Relaxed surfaces of CsMg4B3N6 (Immm)

Miller indices refer to the conventional cell with roughly a = 11.1 Å, b = 10.5 Å, c = 3.6 Å. A slab's termination, or an adsorbate's site, needn't be the most stable one. Unless it was free, the lattice is the bulk crystal's, which may come from another functional.

A (110) slab (12 B, 4 Cs, 16 Mg and 24 N atoms), relaxed in r2SCAN with the first 22 atoms held:
56
Lattice="7.1829 0 0 1.7957 7.6544 0 0 0 31.595" pbc="T T F"
N 1.796 3.122 13.003
N 5.387 3.122 13.003
N 1.796 6.761 12.992
N 5.387 6.761 12.992
B 1.796 2.212 13.974
B 5.387 2.212 13.974
Mg 3.591 0.166 14.663
Mg 7.183 0.166 14.663
N 1.796 1.348 14.985
N 5.387 1.348 14.985
Cs 3.591 4.25 15.797
Cs 7.183 4.25 15.797
N 1.796 7.152 16.61
N 5.387 7.152 16.61
Mg 1.796 0.68 16.932
Mg 5.387 0.68 16.932
B 1.796 6.288 17.621
B 5.387 6.288 17.621
N 1.796 1.74 18.602
N 5.387 1.74 18.602
N 1.796 5.379 18.592
N 5.387 5.379 18.592
Cs 1.792 2.872 8.839
N 7.188 6.348 9.063
N 3.582 6.398 9.064
Mg 1.771 7.241 9.505
Mg 5.408 7.23 9.483
B 3.597 5.438 9.989
B 7.175 5.404 10.001
N 3.545 0.89 10.982
N 7.234 0.899 10.994
N 3.573 4.517 10.968
N 7.203 4.502 10.992
Mg 3.624 2.675 11.865
Mg 7.153 2.674 11.882
B 0.03 0.011 12.005
B 3.564 0.007 11.999
Mg 1.798 4.975 12.124
Mg 5.387 4.977 12.093
Mg 1.794 3.525 19.471
Mg 5.388 3.523 19.502
B 1.766 0.835 19.59
B 5.415 0.839 19.596
Mg 3.621 5.827 19.713
Mg 7.151 5.825 19.73
N 3.572 3.999 20.603
N 7.202 3.983 20.627
N 3.541 7.602 20.601
N 7.23 7.611 20.613
B 3.6 3.096 21.594
B 7.177 3.063 21.606
Mg 1.82 1.259 22.09
Mg 5.367 1.27 22.112
N 7.192 2.103 22.531
N 3.586 2.153 22.532
Cs 1.799 5.629 22.756

A (010) slab (6 B, 2 Cs, 8 Mg and 12 N atoms), relaxed in r2SCAN with the first 10 atoms held:
28
Lattice="3.5915 0 0 0 11.4075 0 0 0 25.2411" pbc="T T F"
N 0 0 11.409
N 1.796 2.999 11.398
N 1.796 8.408 11.398
Mg 0 1.904 11.946
Mg 0 9.504 11.946
Mg 1.796 3.8 13.295
Mg 1.796 7.608 13.295
N 0 2.705 13.843
N 1.796 5.704 13.833
N 0 8.703 13.843
Mg 0 1.938 8.386
Mg 0 9.47 8.386
N 0 0 8.729
N 1.796 2.917 8.726
N 1.796 8.49 8.726
B 0 0 10.071
B 1.796 2.938 10.06
Cs 0 5.704 10.087
B 1.796 8.47 10.06
Cs 1.796 0 15.154
B 0 2.766 15.181
B 1.796 5.704 15.17
B 0 8.641 15.181
N 0 2.786 16.515
N 1.796 5.704 16.512
N 0 8.621 16.515
Mg 1.796 3.766 16.855
Mg 1.796 7.642 16.855
